Relaxed structures from a DFT study of the etch step (*Si)SiHCl2 + HF(g) → *SiH + SiHCl2F(g) (HF breaking the last Si-Si back bond) on Si(111), with one H on each top Si atom

They can include metastable forms, forms that only their symmetry keeps from distorting, and reference structures, such as a clean host or a free molecule. Many lattices were held, and may come from another functional. Learned potentials proposed many of the starting structures, and made any amorphous part.

A slab (2 Cl, 1 F, 19 H and 55 Si atoms), relaxed in r2SCAN+rVV10 with the first 27 atoms held:
77
Lattice="11.531 0 0 -5.7655 9.9861 0 0 0 27.5" pbc="T T F"
H 1.922 1.11 6
H 5.765 1.11 6
H 9.609 1.11 6
H 0 4.438 6
H 3.844 4.438 6
H 7.687 4.438 6
H -1.922 7.767 6
H 1.922 7.767 6
H 5.766 7.767 6
Si 1.922 1.11 7.496
Si 5.765 1.11 7.496
Si 9.609 1.11 7.496
Si 0 4.438 7.496
Si 3.844 4.438 7.496
Si 7.687 4.438 7.496
Si -1.922 7.767 7.496
Si 1.922 7.767 7.496
Si 5.766 7.767 7.496
Si 0 0 8.28
Si 3.844 0 8.28
Si 7.687 0 8.28
Si -1.922 3.329 8.28
Si 1.922 3.329 8.28
Si 5.766 3.329 8.28
Si -3.844 6.657 8.28
Si 0 6.657 8.28
Si 3.844 6.657 8.28
Si -0.001 0 10.627
Si 3.842 0.001 10.623
Si 7.686 0 10.624
Si 1.923 3.327 10.631
Si 5.767 3.332 10.633
Si 9.609 3.327 10.628
Si 0 6.651 10.624
Si 3.847 6.657 10.632
Si 7.686 6.656 10.631
Si 0 2.218 11.416
Si 3.847 2.218 11.418
Si 7.688 2.217 11.415
Si -1.922 5.545 11.412
Si 1.924 5.546 11.416
Si 5.767 5.548 11.434
Si -3.842 8.878 11.409
Si -0.002 8.87 11.389
Si 3.842 8.878 11.409
Si -0.009 8.865 13.725
Si 0 2.217 13.768
Si 3.852 2.208 13.774
Si 7.688 2.217 13.763
Si -1.924 5.546 13.76
Si 1.917 5.553 13.771
Si 5.787 5.559 13.799
Si -3.836 8.878 13.755
Si 3.84 8.878 13.755
Si 1.922 1.106 14.528
Si 5.778 1.081 14.511
Si 9.608 1.106 14.524
Si -0.005 4.436 14.528
Si 3.851 4.44 14.518
Si 7.703 4.427 14.547
Si -1.92 7.764 14.524
Si 1.911 7.78 14.512
Si 5.768 7.792 14.527
H 5.792 1.008 15.999
H 1.92 1.096 16.023
H 9.599 1.097 16.019
H -0.015 4.44 16.023
H 7.737 4.419 16.036
H -1.907 7.773 16.017
H 1.868 7.816 16.003
H 5.778 7.859 16.014
Si 3.706 4.359 16.848
H 2.438 3.782 17.341
Cl 5.243 3.296 17.689
Cl 3.814 6.264 17.681
H 6.113 6.324 17.844
F 7.041 6.35 17.78

A slab (2 Cl, 1 F, 19 H and 55 Si atoms), relaxed in r2SCAN+rVV10 with the first 27 atoms held:
77
Lattice="11.531 0 0 -5.7655 9.9861 0 0 0 27.5" pbc="T T F"
H 1.922 1.11 6
H 5.765 1.11 6
H 9.609 1.11 6
H 0 4.438 6
H 3.844 4.438 6
H 7.687 4.438 6
H -1.922 7.767 6
H 1.922 7.767 6
H 5.766 7.767 6
Si 1.922 1.11 7.496
Si 5.765 1.11 7.496
Si 9.609 1.11 7.496
Si 0 4.438 7.496
Si 3.844 4.438 7.496
Si 7.687 4.438 7.496
Si -1.922 7.767 7.496
Si 1.922 7.767 7.496
Si 5.766 7.767 7.496
Si 0 0 8.28
Si 3.844 0 8.28
Si 7.687 0 8.28
Si -1.922 3.329 8.28
Si 1.922 3.329 8.28
Si 5.766 3.329 8.28
Si -3.844 6.657 8.28
Si 0 6.657 8.28
Si 3.844 6.657 8.28
Si -0.001 0.001 10.627
Si 3.843 -0.001 10.628
Si 7.687 0 10.628
Si -1.921 3.327 10.628
Si 1.922 3.329 10.631
Si 5.765 3.327 10.629
Si 0.001 6.657 10.629
Si 3.841 6.657 10.629
Si 7.686 6.656 10.624
Si 0.001 2.219 11.418
Si 3.843 2.217 11.418
Si 7.688 2.218 11.414
Si -1.924 5.547 11.407
Si 1.922 5.547 11.423
Si 5.765 5.547 11.408
Si -3.845 8.874 11.407
Si 0 8.877 11.412
Si 3.845 8.877 11.411
Si 0.001 2.22 13.771
Si 3.845 2.214 13.771
Si 7.689 2.219 13.764
Si -1.928 5.549 13.753
Si 1.921 5.55 13.778
Si 5.768 5.549 13.755
Si -3.844 8.867 13.754
Si 0 8.876 13.761
Si 3.844 8.879 13.76
Si 1.922 1.096 14.519
Si 5.77 1.105 14.529
Si 9.61 1.109 14.525
Si -0.01 4.444 14.522
Si 3.851 4.438 14.519
Si 7.687 4.438 14.522
Si -1.921 7.764 14.521
Si 1.924 7.773 14.526
Si 5.764 7.766 14.521
H 1.919 1.055 16.013
H 5.776 1.101 16.024
H 9.607 1.105 16.02
H 3.89 4.446 16.014
H 7.686 4.443 16.017
H -0.052 4.461 16.015
H -1.922 7.762 16.016
H 1.924 7.789 16.019
H 5.765 7.764 16.015
H 1.719 3.177 17.142
Si 2.21 3.696 18.416
Cl 2.149 5.719 18.418
F 3.71 3.24 18.626
Cl 1.104 2.961 19.942

A slab (2 Cl, 1 F, 19 H and 55 Si atoms), relaxed in r2SCAN+rVV10 with the first 27 atoms held:
77
Lattice="11.531 0 0 -5.7655 9.9861 0 0 0 27.5" pbc="T T F"
H 1.922 1.11 6
H 5.765 1.11 6
H 9.609 1.11 6
H 0 4.438 6
H 3.844 4.438 6
H 7.687 4.438 6
H -1.922 7.767 6
H 1.922 7.767 6
H 5.766 7.767 6
Si 1.922 1.11 7.496
Si 5.765 1.11 7.496
Si 9.609 1.11 7.496
Si 0 4.438 7.496
Si 3.844 4.438 7.496
Si 7.687 4.438 7.496
Si -1.922 7.767 7.496
Si 1.922 7.767 7.496
Si 5.766 7.767 7.496
Si 0 0 8.28
Si 3.844 0 8.28
Si 7.687 0 8.28
Si -1.922 3.329 8.28
Si 1.922 3.329 8.28
Si 5.766 3.329 8.28
Si -3.844 6.657 8.28
Si 0 6.657 8.28
Si 3.844 6.657 8.28
Si 0.001 -0.001 10.626
Si 3.844 0.002 10.629
Si 7.687 -0.001 10.625
Si -1.92 3.326 10.625
Si 1.924 3.324 10.631
Si 5.766 3.329 10.63
Si -3.845 6.66 10.623
Si 0.005 6.658 10.621
Si 3.846 6.656 10.629
Si 0.001 2.218 11.415
Si 3.845 2.22 11.428
Si 7.688 2.216 11.411
Si 1.925 5.545 11.414
Si 5.77 5.547 11.42
Si -1.92 5.55 11.386
Si -3.843 8.876 11.412
Si 0.001 8.875 11.407
Si 3.844 8.877 11.408
Si -1.919 5.555 13.722
Si 0.001 2.215 13.767
Si 3.847 2.202 13.79
Si 7.691 2.213 13.757
Si 1.914 5.547 13.768
Si 5.784 5.556 13.776
Si -3.842 8.874 13.76
Si -0.004 8.868 13.754
Si 3.844 8.872 13.756
Si 1.916 1.098 14.54
Si 5.779 1.092 14.53
Si 9.611 1.103 14.522
Si -0.02 4.438 14.511
Si 3.851 4.438 14.511
Si 7.716 4.434 14.506
Si -1.923 7.76 14.523
Si 1.921 7.768 14.523
Si 5.766 7.778 14.533
H 1.911 1.072 16.032
H 5.791 1.06 16.023
H 9.607 1.1 16.017
H 7.8 4.431 15.993
H -0.085 4.469 16
H -1.917 7.743 16.016
H 1.919 7.768 16.018
H 5.754 7.803 16.024
Si 3.838 4.638 16.839
H 3.898 6.038 17.31
Cl 5.497 3.711 17.692
Cl 2.195 3.764 17.694
H 6.751 5.544 17.823
F 7.144 6.388 17.774

A slab (2 Cl, 1 F, 19 H and 55 Si atoms), relaxed in r2SCAN+rVV10 with the first 27 atoms held:
77
Lattice="11.531 0 0 -5.7655 9.9861 0 0 0 27.5" pbc="T T F"
H 1.922 1.11 6
H 5.765 1.11 6
H 9.609 1.11 6
H 0 4.438 6
H 3.844 4.438 6
H 7.687 4.438 6
H -1.922 7.767 6
H 1.922 7.767 6
H 5.766 7.767 6
Si 1.922 1.11 7.496
Si 5.765 1.11 7.496
Si 9.609 1.11 7.496
Si 0 4.438 7.496
Si 3.844 4.438 7.496
Si 7.687 4.438 7.496
Si -1.922 7.767 7.496
Si 1.922 7.767 7.496
Si 5.766 7.767 7.496
Si 0 0 8.28
Si 3.844 0 8.28
Si 7.687 0 8.28
Si -1.922 3.329 8.28
Si 1.922 3.329 8.28
Si 5.766 3.329 8.28
Si -3.844 6.657 8.28
Si 0 6.657 8.28
Si 3.844 6.657 8.28
Si 3.839 0 10.622
Si 7.693 0 10.629
Si -1.921 3.326 10.627
Si 1.922 3.328 10.629
Si 5.768 3.327 10.629
Si 0.003 6.656 10.622
Si 3.847 6.661 10.633
Si 7.687 6.652 10.628
Si 5.763 9.984 10.628
Si 0.001 2.218 11.411
Si 3.843 2.218 11.411
Si 7.689 2.217 11.419
Si -1.916 5.546 11.403
Si 1.926 5.548 11.413
Si 5.765 5.542 11.426
Si -3.845 8.872 11.406
Si -0.002 8.878 11.389
Si 3.848 8.877 11.432
Si -1.911 5.549 13.748
Si -0.006 8.881 13.727
Si -0.002 2.215 13.761
Si 3.843 2.209 13.766
Si 7.693 2.218 13.769
Si 5.785 5.55 13.786
Si 1.915 5.557 13.766
Si -3.841 8.869 13.752
Si 3.848 8.879 13.792
Si 1.917 1.097 14.519
Si 5.772 1.099 14.52
Si 9.612 1.115 14.545
Si 0.001 4.432 14.524
Si 3.843 4.444 14.514
Si 7.714 4.437 14.529
Si -1.914 7.767 14.51
Si 1.905 7.783 14.514
Si 5.777 7.768 14.541
H 1.909 1.071 16.013
H 5.768 1.052 16.012
H 9.614 1.148 16.036
H -0.003 4.439 16.019
H 7.771 4.456 16.018
H -1.904 7.772 16.005
H 1.831 7.81 16
H 5.822 7.753 16.032
Si 3.676 4.192 16.834
H 2.704 3.142 17.204
F 3.9 8.871 17.489
H 3.746 7.955 17.553
Cl 5.469 3.686 17.685
Cl 2.974 5.869 17.846

A slab (2 Cl, 1 F, 19 H and 55 Si atoms), relaxed in r2SCAN+rVV10 with the first 27 atoms held:
77
Lattice="11.531 0 0 -5.7655 9.9861 0 0 0 27.5" pbc="T T F"
H 1.922 1.11 6
H 5.765 1.11 6
H 9.609 1.11 6
H 0 4.438 6
H 3.844 4.438 6
H 7.687 4.438 6
H -1.922 7.767 6
H 1.922 7.767 6
H 5.766 7.767 6
Si 1.922 1.11 7.496
Si 5.765 1.11 7.496
Si 9.609 1.11 7.496
Si 0 4.438 7.496
Si 3.844 4.438 7.496
Si 7.687 4.438 7.496
Si -1.922 7.767 7.496
Si 1.922 7.767 7.496
Si 5.766 7.767 7.496
Si 0 0 8.28
Si 3.844 0 8.28
Si 7.687 0 8.28
Si -1.922 3.329 8.28
Si 1.922 3.329 8.28
Si 5.766 3.329 8.28
Si -3.844 6.657 8.28
Si 0 6.657 8.28
Si 3.844 6.657 8.28
Si -0.001 0.001 10.625
Si 3.848 0.001 10.623
Si 7.691 0.004 10.629
Si 1.923 3.326 10.629
Si 5.77 3.329 10.635
Si 9.606 3.326 10.629
Si -0.001 6.65 10.622
Si 3.844 6.659 10.63
Si 7.683 6.657 10.628
Si 0 2.218 11.412
Si 3.848 2.219 11.416
Si 7.689 2.219 11.434
Si -1.926 5.546 11.406
Si 1.923 5.545 11.411
Si 5.762 5.548 11.427
Si -3.839 8.88 11.399
Si 0.003 8.869 11.39
Si 3.845 8.877 11.417
Si -3.831 8.882 13.741
Si 0.005 8.862 13.728
Si -0.002 2.216 13.761
Si 3.852 2.201 13.77
Si 7.694 2.218 13.794
Si 1.917 5.547 13.763
Si -1.927 5.551 13.751
Si 5.776 5.563 13.787
Si 3.848 8.881 13.768
Si 1.92 1.107 14.522
Si 5.776 1.078 14.515
Si 9.618 1.106 14.546
Si -0.011 4.436 14.517
Si 3.849 4.429 14.516
Si 7.693 4.445 14.541
Si -1.914 7.769 14.51
Si 1.923 7.769 14.52
Si 5.783 7.792 14.523
H 5.767 0.988 16
H 1.919 1.097 16.018
H 9.646 1.093 16.037
H -0.04 4.442 16.01
H 7.702 4.493 16.032
H -1.909 7.778 16.004
H 1.886 7.782 16.013
H 5.835 7.844 16.011
Si 3.561 4.425 16.84
H 2.151 4.207 17.226
F 7.669 2.284 17.47
H 6.789 2.577 17.55
Cl 4.158 6.186 17.699
Cl 4.575 2.895 17.818

A slab (2 Cl, 1 F, 19 H and 55 Si atoms), relaxed in r2SCAN+rVV10 with the first 27 atoms held:
77
Lattice="11.531 0 0 -5.7655 9.9861 0 0 0 27.5" pbc="T T F"
H 1.922 1.11 6
H 5.765 1.11 6
H 9.609 1.11 6
H 0 4.438 6
H 3.844 4.438 6
H 7.687 4.438 6
H -1.922 7.767 6
H 1.922 7.767 6
H 5.766 7.767 6
Si 1.922 1.11 7.496
Si 5.765 1.11 7.496
Si 9.609 1.11 7.496
Si 0 4.438 7.496
Si 3.844 4.438 7.496
Si 7.687 4.438 7.496
Si -1.922 7.767 7.496
Si 1.922 7.767 7.496
Si 5.766 7.767 7.496
Si 0 0 8.28
Si 3.844 0 8.28
Si 7.687 0 8.28
Si -1.922 3.329 8.28
Si 1.922 3.329 8.28
Si 5.766 3.329 8.28
Si -3.844 6.657 8.28
Si 0 6.657 8.28
Si 3.844 6.657 8.28
Si 0 0 10.627
Si 3.839 0.001 10.623
Si 1.923 3.329 10.631
Si 5.767 3.331 10.632
Si 9.609 3.326 10.627
Si 0.002 6.653 10.623
Si 3.848 6.656 10.632
Si 7.687 6.656 10.63
Si 1.922 9.985 10.624
Si 0.001 2.218 11.415
Si 3.846 2.218 11.415
Si 7.688 2.215 11.412
Si -1.919 5.546 11.406
Si 1.926 5.548 11.418
Si 5.768 5.547 11.434
Si -3.845 8.875 11.412
Si -0.005 8.874 11.388
Si 3.844 8.876 11.412
Si -0.014 8.87 13.724
Si 0.001 2.217 13.766
Si 3.847 2.206 13.769
Si 7.689 2.212 13.759
Si -1.916 5.549 13.751
Si 1.917 5.556 13.774
Si 5.787 5.557 13.799
Si -3.844 8.871 13.76
Si 3.843 8.875 13.761
Si 1.92 1.101 14.526
Si 5.773 1.087 14.513
Si 9.61 1.105 14.524
Si -0.002 4.435 14.527
Si 3.849 4.437 14.517
Si 7.714 4.426 14.528
Si -1.921 7.764 14.522
Si 1.905 7.787 14.511
Si 5.765 7.782 14.547
H 5.778 1.029 16.004
H 1.919 1.091 16.021
H 9.604 1.106 16.019
H -0.013 4.441 16.023
H 7.784 4.412 16.014
H -1.905 7.768 16.015
H 1.848 7.836 15.998
H 5.774 7.815 16.036
Si 3.704 4.343 16.847
H 2.587 3.509 17.342
Cl 5.419 3.509 17.679
Cl 3.51 6.195 17.701
F 7.105 6.237 17.803
H 6.6 5.457 17.86

A free molecule (2 Cl, 1 F, 1 H and 1 Si atoms), relaxed in r2SCAN+rVV10:
5
pbc="F F F"
Si -0.018 -0.005 -0.114
H -0.909 -0.525 -1.153
Cl 0.787 -1.523 0.952
Cl -1.021 1.254 1.108
F 1.161 0.799 -0.793
